Computed properties of Al2Se5 (Cc)

Al2Se5 was derived from In2Se5 (Cc; itself a constructed crystal) by replacing In by Al.

Method
VASP relaxed the cell in HSE06+D3, with PBE PAW potentials (Al, Se), a 450 eV cutoff, Gaussian smearing of 0.02 eV, 25% exact exchange screened at 0.2 1/Å, and energies, forces and stresses corrected to twice the k-points along each axis by r2SCAN's change. A copy was also relaxed with r2SCAN+D3(BJ) (VASP).

Computing times, on virtual CPUs of a shared Intel Xeon server
Method | k-points | One run
HSE06+D3 (VASP) | 3×3×1 | 3.8 min on 2 CPUs
r2SCAN+D3(BJ) (VASP) | 6×6×2 | 3.5 min on 2 CPUs
mTASK (VASP) | 6×6×2 | 3 min on 2 CPUs
Hartree-Fock (VASP) | 3×3×1 | 3.8 min on 2 CPUs
One run is the wall time to compute the 14-atom cell from scratch, at fixed geometry with those k-points, plus any analysis of its bands, orbitals and charges, which differs between methods. Semilocal runs correct the energies, forces and stresses of HSE06+D3 (VASP) for a coarse k-mesh, and a single run's time leaves them out.

HSE06+D3 (VASP): In tests on layered crystals, this functional mostly had a layer's own lattice within 1%, but put the layers 2 to 3% too far apart. The HSE06+D3 k-mesh is coarse, which can put its gap about 0.1 eV off.

Properties
Band gap (eV): HSE06+D3 gives 2.62, r2SCAN+D3(BJ) gives 1.95
Formation energy (eV/atom): r2SCAN+D3(BJ) gives −0.682
Volume per atom (Å³): HSE06+D3 gives 25.88, r2SCAN+D3(BJ) gives 25.13

In HSE06+D3 the gap is indirect. Hartree-Fock typically makes a semiconductor's gap 5.9 eV too wide. Hartree-Fock in the program VASP disagrees on the band gap, giving 8.62 eV.

Stability
At 0 K, the machine-learned potential PET-MAD-S 1.6+D3(BJ) finds no imaginary vibration in a supercell of 28 atoms.

Structure
The crystal is monoclinic (Cc). Its primitive cell in POSCAR format:
Al2Se5
1.0
3.8476 0 -0.0536
1.9238 7.4023 -0.0268
-0.6361 0 12.7304
Se Al
10 4
Direct
0.9637 0.0439 0.296
0.0076 0.9561 0.796
0.6033 0.6134 0.4117
0.2167 0.3866 0.9117
0.2041 0.7022 0.5521
0.9064 0.2978 0.0521
0.2347 0.5242 0.2723
0.7589 0.4758 0.7723
0.4438 0.1842 0.5318
0.628 0.8158 0.0318
0.0258 0.0032 0.9859
0.029 0.9968 0.4859
0.612 0.7678 0.8417
0.3799 0.2322 0.3417